Relaxed structures from a DFT study of Cr on Ga's site in GaAl7N8 (Cm)

They can include metastable forms and reference structures, such as a clean host or a free molecule. Learned potentials proposed many of the starting structures, and made any amorphous part.

A periodic cell (Al56CrGa7N64, charge -2, atomic moments summing to 3.7 μB), relaxed in r2SCAN:
128
Lattice="-10.0192 -6.2314 0.0014 10.0192 -6.2314 -0.0014 -0.0004 -6.2314 10.7936" pbc="T T T"
Al 0.012 -9.387 0.007
N -1.908 -9.339 0.007
N -6.879 -6.232 0.002
Al -4.993 -6.231 0.005
N 3.131 -6.232 0.005
Al 5.071 -6.231 0.002
N 7.808 -6.232 0
N -1.908 -3.124 0.006
Al 0.012 -3.076 0.006
Al -2.513 -10.908 0.905
Al 2.496 -10.912 0.903
Al -7.524 -7.783 0.904
N -4.381 -7.752 0.928
Al -2.491 -7.794 0.906
N 0.614 -7.812 0.912
Al 2.509 -7.791 0.897
N 5.594 -7.784 0.944
Al 7.506 -7.787 0.904
N -4.381 -4.71 0.928
Al -2.491 -4.669 0.905
N 0.614 -4.651 0.912
Al 2.509 -4.672 0.896
N 5.594 -4.678 0.944
N 0.682 -10.761 0.996
N 0.682 -1.701 0.995
Al -5.023 -10.899 2.708
N -1.914 -10.897 2.711
Al -0.001 -10.918 2.671
N 3.13 -10.914 2.711
N -6.889 -7.781 2.712
Al -5.003 -7.785 2.702
N -1.894 -7.793 2.704
Al 0.011 -7.803 2.692
N 3.096 -7.788 2.707
Al 4.996 -7.795 2.707
N 8.106 -7.798 2.71
Al -5.003 -4.677 2.702
N -1.894 -4.67 2.704
Al 0.011 -4.66 2.692
N 3.096 -4.675 2.706
Al -0.001 -1.544 2.67
Al -2.497 -12.463 3.586
N 0.594 -12.463 3.613
Al 2.492 -12.463 3.589
N 0.611 -9.353 3.578
Al 2.503 -9.358 3.591
N 5.599 -9.351 3.604
Al -7.516 -9.337 3.593
N -4.421 -9.343 3.606
Al -2.515 -9.349 3.593
Al 7.504 -9.345 3.591
N -4.373 -6.231 3.564
Al -2.479 -6.231 3.598
N 0.58 -6.231 3.599
Al 2.481 -6.231 3.595
N 5.618 -6.231 3.563
N 0.612 -3.11 3.578
N -1.913 -12.463 5.397
Al -0.003 -12.462 5.394
N 3.047 -12.463 5.398
Ga 5 -12.462 5.391
N -6.922 -9.35 5.399
Al -5.017 -9.348 5.398
N -1.969 -9.349 5.396
Ga -0.011 -9.349 5.398
N 3.097 -9.344 5.398
Al 5.003 -9.345 5.397
N 8.05 -9.345 5.395
Ga 10.008 -9.344 5.397
N -1.906 -6.231 5.401
Al 0.006 -6.231 5.412
N 3.039 -6.231 5.4
Ga 4.992 -6.231 5.399
Al -2.502 -14.017 6.305
N 0.608 -13.981 6.322
Al 2.5 -14.026 6.303
Al -7.53 -10.902 6.319
N -4.395 -10.873 6.318
Al -2.502 -10.908 6.305
N 0.608 -10.943 6.322
Al 2.5 -10.899 6.303
N 5.616 -10.87 6.311
Al 7.513 -10.907 6.303
N -4.403 -7.823 6.312
Al -2.506 -7.787 6.304
N 0.599 -7.773 6.316
Al 2.489 -7.792 6.317
N 5.625 -7.82 6.316
N 0.599 -4.689 6.316
Al -4.998 -14.025 8.101
N -1.896 -14.02 8.098
Al 0.008 -14.021 8.104
N 3.108 -14.026 8.091
N -6.882 -10.89 8.095
Al -4.999 -10.9 8.101
N -1.896 -10.906 8.098
Al 0.008 -10.905 8.103
N 3.108 -10.9 8.092
Al 5.006 -10.901 8.092
N 8.11 -10.91 8.083
Al -5.013 -7.794 8.093
N -1.909 -7.785 8.085
Al 0.003 -7.765 8.132
N 3.138 -7.804 8.093
Al 0.003 -4.697 8.133
N 0.711 -6.232 8.807
Al -2.477 -15.591 9.001
N 0.601 -15.567 8.987
Al 2.498 -15.584 8.991
Al -7.498 -12.463 8.993
N -4.401 -12.463 8.992
Al -2.501 -12.463 8.992
N 0.636 -12.463 8.951
Al 2.537 -12.463 9.002
N 5.57 -12.463 8.96
Al 7.495 -12.463 8.998
N 0.601 -9.358 8.986
N -4.373 -9.345 8.954
Al -2.477 -9.334 9.001
Al 2.498 -9.342 8.99
N 5.646 -9.349 8.952
Ga -5.011 -15.571 10.793
N 3.07 -15.579 10.781
N -1.953 -12.463 10.791
Ga 0.007 -12.463 10.791
Cr 9.9 -12.462 10.767
Ga -5.011 -9.354 10.793
N 3.07 -9.347 10.781

A periodic cell (Al56CrGa7N64, atomic moments summing to 2.6 μB), relaxed in r2SCAN:
128
Lattice="-10.0192 -6.2314 0.0014 10.0192 -6.2314 -0.0014 -0.0004 -6.2314 10.7936" pbc="T T T"
N -1.902 -9.341 0.005
Al 0.002 -9.331 0.014
N 3.052 -9.343 0.001
Ga 5.011 -9.341 -0.001
Al -5.019 -6.228 0
N 3.113 -6.23 0.001
Al 5.022 -6.229 -0.001
Al -2.479 -10.903 0.911
Al 2.507 -10.893 0.923
Al -7.509 -7.793 0.91
N -4.405 -7.752 0.921
Al -2.507 -7.788 0.907
N 0.615 -7.807 0.926
Al 2.507 -7.781 0.907
N 5.64 -7.751 0.919
Al 7.543 -7.783 0.9
N -4.402 -4.706 0.922
Al -2.505 -4.667 0.904
Al 2.508 -4.676 0.903
N 5.64 -4.707 0.92
N 0.615 -4.636 0.918
N 0.616 -1.592 0.925
N 0.613 -10.833 0.976
Al 0.002 -14.01 2.7
Al -5.002 -10.907 2.699
N -1.9 -10.898 2.711
Al -0.003 -10.895 2.727
N 3.117 -10.909 2.708
N -6.908 -7.783 2.701
Al -5.009 -7.785 2.702
N -1.902 -7.793 2.7
Al 0.001 -7.79 2.704
N 3.116 -7.786 2.699
Al 5.018 -7.786 2.697
N 8.124 -7.789 2.7
Al -5.005 -4.675 2.704
N -1.9 -4.668 2.697
Al 0.002 -4.667 2.696
N 3.115 -4.677 2.696
Al -2.488 -12.462 3.599
N 0.594 -12.459 3.608
Al 2.496 -12.462 3.597
Al -7.497 -9.347 3.595
N -4.421 -9.345 3.596
Al -2.518 -9.346 3.595
N 0.625 -9.338 3.575
Al 2.521 -9.345 3.6
N 5.604 -9.346 3.595
Al 7.508 -9.344 3.588
N -4.382 -6.231 3.561
Al -2.485 -6.23 3.597
N 0.593 -6.227 3.593
Al 2.498 -6.231 3.59
N 5.635 -6.231 3.561
N 0.627 -3.111 3.554
N -1.903 -12.465 5.401
Al 0.004 -12.467 5.404
N 3.054 -12.466 5.396
N -1.962 -9.352 5.395
Ga -0.007 -9.353 5.398
N 3.11 -9.353 5.399
N -6.913 -9.347 5.398
Al -5.007 -9.348 5.397
Al 5.016 -9.348 5.396
N 8.062 -9.347 5.39
Ga -5.012 -6.232 5.396
N -1.903 -6.235 5.399
Al 0.005 -6.235 5.394
N 3.05 -6.235 5.394
Ga 5.005 -6.234 5.395
Ga -0.003 -3.113 5.388
Al -2.501 -14.02 6.303
N 0.615 -13.993 6.325
Al 2.509 -14.026 6.305
Al -7.513 -10.903 6.298
N -4.399 -10.874 6.321
Al -2.506 -10.912 6.303
N 0.614 -10.942 6.322
Al 2.509 -10.906 6.305
N 5.626 -10.874 6.318
Al 7.519 -10.908 6.297
N -4.398 -7.823 6.319
Al -2.505 -7.79 6.3
N 0.613 -7.767 6.305
Al 2.505 -7.799 6.299
N 5.625 -7.823 6.319
N 0.614 -4.702 6.306
N -1.899 -14.02 8.099
Al 0.001 -14.027 8.102
N 3.113 -14.029 8.1
N -6.913 -10.904 8.096
Al -5.012 -10.906 8.098
N -1.901 -10.915 8.098
Al 0.001 -10.916 8.098
N 3.117 -10.907 8.098
Al 5.018 -10.907 8.098
N 8.122 -10.91 8.091
Al -5.004 -7.793 8.1
N -1.903 -7.795 8.09
Al -0.006 -7.807 8.078
N 3.116 -7.803 8.093
Al 5.013 -7.797 8.095
Al 0 -4.68 8.08
N 0.624 -6.26 8.894
Al -2.484 -15.583 8.995
N 0.59 -15.59 9.001
Al 2.496 -15.583 8.992
Al -7.501 -12.473 8.973
N -4.426 -12.466 8.996
Al -2.518 -12.466 8.991
N 0.626 -12.47 8.958
Al 2.524 -12.467 8.993
N 5.614 -12.466 8.994
Al 7.525 -12.469 8.986
N -4.387 -9.351 8.957
Al -2.491 -9.352 8.991
N 0.594 -9.356 8.986
Al 2.498 -9.353 8.987
N 5.639 -9.35 8.956
N -6.946 -12.456 10.792
N -1.962 -12.461 10.791
Ga -0.007 -12.456 10.791
N 8.113 -12.455 10.784
Cr -9.949 -12.434 10.777
Ga 5.012 -9.351 10.79
N -1.902 -9.347 10.791
Al 0.003 -9.342 10.784
N 3.056 -9.348 10.789

A periodic cell (Al56CrGa7N64, charge +2, atomic moments summing to 0.9 μB), relaxed in r2SCAN:
128
Lattice="-10.0192 -6.2314 0.0014 10.0192 -6.2314 -0.0014 -0.0004 -6.2314 10.7936" pbc="T T T"
N 3.044 -9.35 0
Cr -9.983 -6.228 0.001
N -6.895 -6.228 0.003
Al -4.972 -6.23 0
N 3.113 -6.231 0.001
Al 5.013 -6.23 0
N 8.231 -6.229 -0.002
N 3.047 -3.111 0
N 0.593 -1.497 0.85
N 0.563 -10.967 0.867
Al -2.486 -10.861 0.93
Al 2.573 -10.913 0.903
Al -7.445 -7.778 0.906
N -4.394 -7.762 0.925
Al -2.5 -7.783 0.912
N 0.617 -7.833 0.923
Al 2.512 -7.781 0.91
Al 7.537 -7.826 0.93
N 5.657 -7.744 0.914
N -4.396 -4.699 0.925
Al -2.502 -4.677 0.912
Al 2.512 -4.679 0.909
N 5.657 -4.715 0.914
N 0.617 -4.629 0.922
Al -0.004 -14.014 2.743
Al -4.997 -10.911 2.703
N -1.886 -10.902 2.703
N 3.104 -10.911 2.693
N -6.91 -7.783 2.697
Al -4.998 -7.788 2.708
N -1.896 -7.793 2.7
Al 0.001 -7.788 2.703
N 3.122 -7.786 2.695
Al 5.021 -7.784 2.701
N 8.136 -7.794 2.702
Al -5 -4.674 2.707
N -1.896 -4.67 2.699
Al 0.001 -4.676 2.702
N 3.123 -4.678 2.695
Al -0.006 -10.914 2.75
N 0.635 -9.351 3.545
N 0.637 -3.112 3.541
Al -2.488 -12.464 3.609
N 0.603 -12.466 3.596
Al 2.51 -12.464 3.602
Al -7.481 -9.352 3.598
Al 7.509 -9.357 3.6
N -4.411 -9.349 3.594
Al -2.51 -9.338 3.601
Al 2.535 -9.342 3.598
N 5.608 -9.345 3.593
N -4.383 -6.23 3.559
Al -2.485 -6.231 3.599
N 0.601 -6.232 3.595
Al 2.508 -6.232 3.592
N 5.646 -6.232 3.558
N -1.892 -12.463 5.399
Al 0.013 -12.464 5.408
N 3.061 -12.462 5.395
Ga -10.014 -9.347 5.395
N -6.907 -9.348 5.399
Al -4.999 -9.347 5.398
N -1.947 -9.349 5.396
Ga 0.003 -9.348 5.395
N 3.112 -9.347 5.398
Al 5.02 -9.346 5.397
N 8.074 -9.346 5.394
Ga -5.005 -6.23 5.398
N -1.898 -6.232 5.399
Al 0.005 -6.233 5.393
N 3.058 -6.232 5.394
Ga 5.012 -6.231 5.394
Al -2.499 -14.016 6.302
N 0.623 -13.993 6.316
Al 2.519 -14.023 6.301
Al -7.5 -10.903 6.298
N -4.393 -10.872 6.32
Al -2.5 -10.91 6.302
N 0.621 -10.935 6.317
Al 2.517 -10.902 6.302
N 5.632 -10.872 6.322
Al 7.521 -10.907 6.29
N -4.389 -7.821 6.322
Al -2.501 -7.787 6.292
Al 2.517 -7.792 6.297
N 5.627 -7.822 6.318
N 0.62 -7.749 6.331
N 0.623 -4.717 6.33
Al -0.006 -17.097 8.084
Al -5.001 -14.022 8.093
N -1.892 -14.016 8.097
Al 0.007 -14.011 8.088
N 3.124 -14.021 8.099
N -6.913 -10.903 8.102
Al -5 -10.903 8.093
N -1.894 -10.909 8.098
Al 0.005 -10.916 8.089
N 3.122 -10.902 8.099
Al 5.021 -10.904 8.096
N 8.133 -10.904 8.096
Al -4.997 -7.788 8.097
N -1.895 -7.789 8.1
Al -0.016 -7.832 8.083
N 3.105 -7.789 8.102
Al 7.524 -12.457 8.945
Al -2.493 -15.568 8.986
N 0.602 -15.577 8.99
Al 2.508 -15.569 8.982
Al -7.436 -12.46 9
N -4.421 -12.462 8.992
Al -2.513 -12.463 8.985
N 0.628 -12.464 8.959
Al 2.525 -12.462 8.99
N 5.637 -12.461 9.008
Al -2.497 -9.357 8.988
N 0.598 -9.351 8.992
Al 2.504 -9.353 8.985
N -4.387 -9.347 8.959
N 5.636 -9.346 8.957
N 0.602 -6.248 9.07
N -1.894 -15.576 10.791
Al -0.007 -15.542 10.759
N -1.957 -12.462 10.789
Ga -0.004 -12.462 10.789
Al -0.013 -9.38 10.763
Ga 5.016 -9.351 10.788
Ga -5.003 -9.34 10.792
N -1.9 -9.347 10.792

A periodic cell (Al28CrGa3N32, charge +3), relaxed in HSE06:
64
Lattice="-5.0094 -6.2314 -5.3961 5.0094 -6.2314 5.3961 -5.0098 -6.2314 5.3975" pbc="T T T"
Al -5.035 -7.765 -2.635
N -4.394 -9.329 -1.857
Al -7.517 -9.351 -1.8
Al -2.499 -9.336 -1.811
N -4.409 -6.23 -1.791
Al -2.502 -6.23 -1.802
Al -2.5 -3.123 -1.812
Cr -10.013 -12.462 0.005
N -6.973 -9.359 0.003
Ga -5.005 -9.338 -0.006
N -1.903 -9.339 -0.007
N -1.95 -6.229 -0.007
Ga -0.004 -6.229 0.002
N -1.903 -3.12 -0.008
N 0.551 -11.03 0.821
N 0.551 -1.43 0.822
Al -7.425 -10.922 0.894
N -4.361 -10.938 0.905
Al -2.493 -10.83 0.939
Al -2.498 -7.773 0.906
N 0.615 -7.842 0.922
N -4.394 -7.748 0.943
Al -2.498 -4.685 0.906
N 0.615 -4.617 0.922
N -6.92 -14.015 2.683
Al -5.002 -14.003 2.691
N -1.896 -14.021 2.701
N -6.92 -10.908 2.683
Al -5.002 -10.919 2.691
N -1.896 -10.901 2.702
Al -5.037 -7.852 2.685
N -1.915 -7.78 2.71
Al 0.002 -7.794 2.696
N -1.915 -4.679 2.71
Al 0.002 -4.665 2.697
Al -0.025 -10.927 2.761
N 0.615 -9.362 3.539
Al 2.499 -6.229 3.51
N -4.411 -15.57 3.592
N -4.394 -12.461 3.561
Al -2.504 -12.461 3.606
N -4.411 -9.353 3.592
Al -2.508 -9.339 3.597
Al -2.405 -6.23 3.612
N 0.621 -6.23 3.595
N -4.453 -6.23 3.754
Al -5.036 -15.526 5.348
Al -5.036 -9.396 5.348
N -1.91 -12.461 5.398
Al -0.008 -12.462 5.415
Ga 0.005 -9.353 5.39
N -1.964 -9.332 5.399
N -1.869 -6.23 5.396
Al 0.039 -6.23 5.388
N 3.283 -6.23 5.392
Al -2.5 -14.016 6.291
Al -2.5 -10.906 6.291
N 0.615 -10.944 6.338
Al 2.516 -7.862 6.335
Al -2.416 -7.769 6.291
N 0.648 -7.753 6.301
N -1.898 -14.02 8.1
N -1.898 -10.901 8.1
Al -0.027 -10.838 8.081

A periodic cell (Al28CrGa3N32, charge +2, net moment 1 μB), relaxed in HSE06:
64
Lattice="-5.0094 -6.2314 -5.3961 5.0094 -6.2314 5.3961 -5.0098 -6.2314 5.3975" pbc="T T T"
Al -5.024 -7.769 -2.66
N -4.392 -9.333 -1.856
Al -2.495 -9.338 -1.812
N -4.412 -6.229 -1.794
Al -2.504 -6.23 -1.801
Al -2.495 -3.12 -1.81
Cr -9.997 -12.46 0.008
N -6.889 -12.46 0.003
N -6.974 -9.357 0.002
Ga -5.006 -9.34 -0.005
N -1.908 -9.34 -0.007
N -1.954 -6.229 -0.004
Ga -0.005 -6.229 -0.001
N -1.909 -3.118 -0.005
N 0.554 -10.974 0.841
N 0.569 -1.486 0.834
Al -7.457 -10.918 0.899
N -4.363 -10.937 0.906
Al -2.483 -10.859 0.927
N -4.396 -7.75 0.939
Al -2.498 -7.78 0.907
N 0.615 -7.836 0.917
Al -2.498 -4.678 0.908
N 0.614 -4.623 0.918
N -6.916 -14.013 2.685
Al -5.003 -14.011 2.692
N -1.894 -14.021 2.703
N -6.917 -10.909 2.687
Al -5.001 -10.914 2.69
N -1.894 -10.9 2.704
Al -0.014 -10.92 2.738
Al -5.029 -7.825 2.696
N -1.906 -7.783 2.708
Al 0.005 -7.792 2.696
N -1.908 -4.677 2.709
Al 0.003 -4.67 2.696
N 0.619 -9.359 3.543
Al 2.512 -6.228 3.55
N -4.413 -15.574 3.59
Al -2.509 -15.58 3.592
N -4.392 -12.462 3.557
Al -2.498 -12.46 3.604
N -4.414 -9.351 3.59
Al -2.509 -9.341 3.594
Al -2.438 -6.231 3.608
N 0.619 -6.23 3.596
N -4.414 -6.237 3.698
Al -5.032 -15.543 5.36
N -1.909 -12.461 5.399
Al -0.005 -12.463 5.41
Al -5.032 -9.378 5.359
Ga 0.006 -9.351 5.393
N -1.961 -9.333 5.398
Al 0.03 -6.229 5.389
N 3.228 -6.229 5.395
Al -2.5 -14.016 6.296
Al -2.5 -10.904 6.295
N 0.614 -10.945 6.336
Al -2.447 -7.772 6.293
N 0.643 -7.753 6.304
Al 2.525 -7.828 6.323
N -1.9 -14.018 8.099
N -1.899 -10.903 8.098
Al -0.019 -10.867 8.092

A periodic cell (Al28CrGa3N32, charge +1, net moment 2 μB), relaxed in HSE06:
64
Lattice="-5.0094 -6.2314 -5.3961 5.0094 -6.2314 5.3961 -5.0098 -6.2314 5.3975" pbc="T T T"
Al -5.027 -7.79 -2.682
Al -2.499 -9.352 -1.809
N -4.397 -9.349 -1.849
N -4.423 -6.242 -1.799
Al -2.516 -6.241 -1.806
Al -2.499 -3.129 -1.808
N -6.974 -9.362 -0.002
Ga -5.014 -9.356 -0.005
N -1.912 -9.352 -0.007
Al -5.017 -6.241 0.006
N -1.961 -6.241 -0.005
Ga -0.011 -6.242 -0.003
N -1.911 -3.129 -0.006
Al -7.487 -10.922 0.901
N -4.381 -10.948 0.91
Al -2.489 -10.895 0.908
N 0.589 -10.938 0.883
N -4.4 -7.764 0.926
Al -2.504 -7.798 0.904
N 0.61 -7.842 0.916
Al -2.504 -4.684 0.903
N 0.609 -4.644 0.917
N 0.586 -1.542 0.882
N -6.919 -14.025 2.692
Al -5.01 -14.026 2.69
N -1.908 -14.033 2.7
N -6.918 -10.919 2.693
Al -5.009 -10.92 2.691
N -1.907 -10.91 2.7
Al -0.017 -10.925 2.715
Al -5.026 -7.818 2.693
N -1.91 -7.798 2.704
Al -0.002 -7.8 2.696
N -1.911 -4.685 2.703
Al -0.002 -4.682 2.697
N 0.612 -9.364 3.547
N -4.423 -15.585 3.591
Al -2.518 -15.589 3.59
N -4.398 -12.473 3.556
Al -2.501 -12.472 3.597
N -4.425 -9.359 3.593
Al -2.519 -9.355 3.59
N -4.416 -6.242 3.624
Al -2.471 -6.241 3.596
N 0.603 -6.242 3.595
Al 2.504 -6.24 3.572
Al -5.026 -15.575 5.377
N -1.914 -12.472 5.396
Al -5.025 -9.372 5.38
N -1.965 -9.351 5.393
Ga -0.005 -9.36 5.391
Cr -4.983 -6.239 5.397
N -1.905 -6.242 5.394
Al 0.01 -6.24 5.391
N 3.153 -6.241 5.391
Al -2.504 -14.027 6.297
N 0.609 -10.95 6.324
Al -2.505 -10.918 6.296
Al -2.481 -7.793 6.297
N 0.627 -7.766 6.304
Al 2.518 -7.818 6.303
N -1.907 -14.029 8.097
N -1.907 -10.915 8.096
Al -0.017 -10.895 8.091

A periodic cell (Al28CrGa3N32, net moment 3 μB), relaxed in HSE06:
64
Lattice="-5.0094 -6.2314 -5.3961 5.0094 -6.2314 5.3961 -5.0098 -6.2314 5.3975" pbc="T T T"
Al -5.018 -7.795 -2.684
N -4.393 -9.36 -1.837
Al -2.495 -9.356 -1.803
N -4.421 -6.241 -1.788
Al -2.518 -6.241 -1.801
Al -2.495 -3.126 -1.803
N -6.974 -9.363 -0.003
Ga -5.018 -9.368 -0.006
N -1.909 -9.359 -0.001
Al -0.005 -9.366 0.002
Al -5.012 -6.242 0.007
N -1.964 -6.241 0.002
Ga -0.013 -6.242 -0.003
N -1.909 -3.124 -0.001
Al -0.005 -3.116 0
N -4.391 -10.952 0.918
Al -7.512 -10.913 0.918
Al -2.486 -10.92 0.902
N -4.403 -7.782 0.904
Al -2.508 -7.807 0.901
N 0.607 -7.833 0.91
Al -2.508 -4.675 0.901
N 0.607 -4.649 0.909
N 0.609 -10.882 0.952
N 0.61 -1.6 0.951
N -6.907 -14.024 2.707
Al -5.005 -14.03 2.699
N -1.909 -14.035 2.706
N -6.907 -10.921 2.707
Al -5.005 -10.916 2.699
N -1.909 -10.91 2.707
Al -0.009 -10.919 2.712
Al -5.02 -7.804 2.678
N -1.9 -7.805 2.696
Al 0.003 -7.803 2.693
N -1.9 -4.676 2.696
Al 0.003 -4.679 2.692
N -4.391 -6.241 3.479
N -4.424 -15.593 3.595
Al -2.519 -15.591 3.59
N -4.391 -12.473 3.56
Al -2.493 -12.473 3.596
N -4.423 -9.353 3.594
Al -2.519 -9.353 3.589
N 0.617 -9.354 3.56
Al -2.496 -6.241 3.567
N 0.589 -6.241 3.591
Al 2.502 -6.241 3.582
N -1.911 -12.472 5.397
N -1.965 -9.351 5.393
Ga -0.009 -9.346 5.389
Cr -4.96 -6.241 5.376
N -1.935 -6.241 5.389
Al -0.004 -6.242 5.393
N 3.092 -6.241 5.38
Al -2.508 -14.028 6.294
Al -2.509 -10.917 6.294
N 0.606 -10.932 6.3
Al -2.502 -7.8 6.314
N 0.619 -7.762 6.314
Al 2.524 -7.794 6.298
N -1.911 -14.033 8.087
N -1.911 -10.912 8.088
Al -0.011 -10.909 8.074

A periodic cell (Al28CrGa3N32, charge -1, net moment 4 μB), relaxed in HSE06:
64
Lattice="-5.0094 -6.2314 -5.3961 5.0094 -6.2314 5.3961 -5.0098 -6.2314 5.3975" pbc="T T T"
Al -4.997 -7.793 -2.703
N -4.383 -9.358 -1.824
Al -2.487 -9.347 -1.8
N -4.414 -6.231 -1.789
Al -2.513 -6.23 -1.804
Al -2.485 -3.113 -1.799
Ga -5.012 -9.354 -0.003
Al 0.008 -9.355 0.009
N -6.959 -9.345 -0.007
N -1.906 -9.344 0.001
Al -4.999 -6.231 0.009
N -1.961 -6.231 0
Ga -0.008 -6.229 -0.007
N -1.903 -3.116 0.001
Al -7.518 -10.893 0.92
N -4.402 -10.934 0.928
Al -2.494 -10.908 0.9
N -4.396 -7.774 0.904
Al -2.503 -7.797 0.905
N 0.617 -7.801 0.905
Al -2.502 -4.664 0.903
N 0.618 -4.657 0.904
N 0.649 -10.771 0.989
N 0.654 -1.686 0.981
N -6.895 -14.013 2.714
Al -4.999 -14.021 2.704
N -1.898 -14.025 2.705
N -6.895 -10.91 2.714
Al -4.999 -10.903 2.706
N -1.899 -10.898 2.706
Al 0.011 -10.897 2.701
Al -5.002 -7.784 2.695
N -1.882 -7.801 2.693
Al 0.014 -7.794 2.688
N -1.884 -4.66 2.693
Al 0.013 -4.667 2.686
N -4.345 -6.235 3.424
N -4.411 -15.576 3.596
Al -2.509 -15.58 3.589
N -4.377 -12.462 3.558
Al -2.477 -12.462 3.593
N -4.409 -9.349 3.594
Al -2.507 -9.343 3.591
N 0.629 -9.334 3.575
Al -2.489 -6.231 3.567
N 0.583 -6.229 3.582
Al 2.499 -6.23 3.595
N -1.899 -12.461 5.398
Al -4.998 -9.334 5.405
N -1.946 -9.347 5.39
Ga 0 -9.336 5.396
N -1.923 -6.228 5.393
Al 0.009 -6.231 5.394
N 2.99 -6.225 5.387
Al -2.501 -14.017 6.296
Al -2.499 -10.905 6.297
N 0.615 -10.92 6.3
Al -2.508 -7.797 6.314
N 0.613 -7.756 6.325
Al 2.522 -7.78 6.294
N -1.903 -14.019 8.089
N -1.903 -10.903 8.09
Al 0.008 -10.912 8.093
Cr 0.002 -12.444 10.77

A periodic cell (Al28CrGa3N32, charge -2, net moment 5 μB), relaxed in HSE06:
64
Lattice="-5.0094 -6.2314 -5.3961 5.0094 -6.2314 5.3961 -5.0098 -6.2314 5.3975" pbc="T T T"
Al -4.992 -7.786 -2.719
N -4.38 -9.355 -1.821
Al -7.515 -9.349 -1.807
Al -2.487 -9.345 -1.801
N -4.414 -6.23 -1.783
Al -2.515 -6.23 -1.801
Al -2.488 -3.114 -1.802
N -6.848 -12.461 0.001
N -6.953 -9.344 -0.013
Ga -5.015 -9.347 -0.001
N -1.909 -9.339 0.003
Al -5.002 -6.23 0.014
N -1.964 -6.23 0.005
Ga -0.009 -6.23 -0.008
N -1.909 -3.121 0.002
Al -7.506 -10.917 0.905
N -4.412 -10.907 0.946
Al -2.505 -10.906 0.901
N -4.397 -7.77 0.906
Al -2.505 -7.795 0.914
N 0.615 -7.805 0.894
Al -2.506 -4.664 0.914
N 0.615 -4.654 0.894
N 0.694 -10.754 0.998
N 0.694 -1.705 0.998
N -6.892 -14.01 2.721
Al -5.004 -14.027 2.713
N -1.898 -14.025 2.706
N -6.892 -10.913 2.721
Al -5.004 -10.896 2.713
N -1.898 -10.897 2.707
Al 0.017 -10.905 2.677
Al -4.995 -7.764 2.719
N -1.873 -7.807 2.694
Al 0.015 -7.799 2.678
N -1.874 -4.653 2.694
Al 0.015 -4.66 2.678
N -4.285 -6.23 3.392
N 0.576 -6.229 3.55
N -4.406 -15.576 3.596
N -4.376 -12.461 3.556
Al -2.476 -12.461 3.588
N -4.406 -9.347 3.597
Al -2.506 -9.341 3.59
N 0.629 -9.336 3.575
Al -2.468 -6.23 3.596
Al 2.493 -6.23 3.593
Al -4.999 -15.617 5.406
N -1.904 -12.461 5.396
Al -4.999 -9.306 5.407
N -1.944 -9.347 5.384
Ga -0.005 -9.344 5.395
Al 0.084 -6.23 5.394
N 2.803 -6.23 5.393
Cr 4.908 -6.229 5.357
Al -2.503 -14.026 6.292
Al -2.504 -10.897 6.292
N 0.612 -10.921 6.302
Al -2.497 -7.774 6.3
N 0.597 -7.783 6.342
Al 2.505 -7.785 6.296
N -1.904 -14.021 8.083
N -1.905 -10.901 8.083
Al 0.014 -10.927 8.115

A periodic cell (Al28CrGa3N32, charge -3, net moment 4 μB), relaxed in HSE06:
64
Lattice="-5.0094 -6.2314 -5.3961 5.0094 -6.2314 5.3961 -5.0098 -6.2314 5.3975" pbc="T T T"
Al -4.979 -7.79 -2.683
Al -7.511 -9.356 -1.815
N -4.377 -9.353 -1.785
Al -2.488 -9.345 -1.79
N -4.413 -6.231 -1.755
Al -2.514 -6.236 -1.787
Al -2.496 -3.114 -1.806
N -6.832 -12.461 0.005
N -2.225 -12.432 0.013
N -6.965 -9.35 -0.021
Ga -5.022 -9.328 0.04
N -1.913 -9.334 0.015
Al -5.01 -6.242 0.05
N -1.969 -6.241 0.016
Ga -0.011 -6.194 -0.006
N -1.972 -3.157 0.008
Al -7.527 -10.926 0.893
N -4.419 -10.911 0.937
Al -2.516 -10.892 0.914
Al -2.54 -7.793 0.94
N 0.592 -7.803 0.869
Al -2.52 -4.683 0.923
N 0.592 -4.598 0.868
N 0.661 -10.805 0.96
N -4.431 -7.764 0.976
N 0.751 -1.688 1.075
N -6.869 -14.012 2.739
Al -4.99 -14.024 2.709
N -1.889 -14.029 2.703
N -6.9 -10.924 2.714
Al -4.999 -10.918 2.7
N -1.868 -10.913 2.698
Al 0.031 -10.924 2.665
N -1.85 -7.81 2.697
Al 0.035 -7.797 2.666
N -1.847 -4.643 2.688
Al 0.035 -4.636 2.66
Al -5.055 -7.754 2.936
N -4.215 -6.16 3.371
N -4.339 -9.429 3.55
N 0.582 -6.222 3.537
N -4.404 -15.57 3.591
N -4.371 -12.473 3.555
Al -2.473 -12.461 3.581
Al -2.481 -9.359 3.583
N 0.622 -9.348 3.555
Al -2.425 -6.221 3.591
Al 2.514 -6.247 3.596
Al -5.051 -9.119 5.307
Cr -5.132 -6.388 5.251
Al -5.002 -15.622 5.402
N -1.914 -12.454 5.391
N -1.922 -9.343 5.381
Ga 0.011 -9.347 5.382
Al 0.104 -6.226 5.384
Al -2.529 -14.025 6.266
Al -2.534 -10.878 6.28
N 0.594 -10.919 6.305
Al -2.465 -7.777 6.314
N 0.604 -7.784 6.334
Al 2.523 -7.787 6.277
N -1.978 -14.036 8.036
N -1.909 -10.897 8.078
Al 0.014 -10.913 8.107
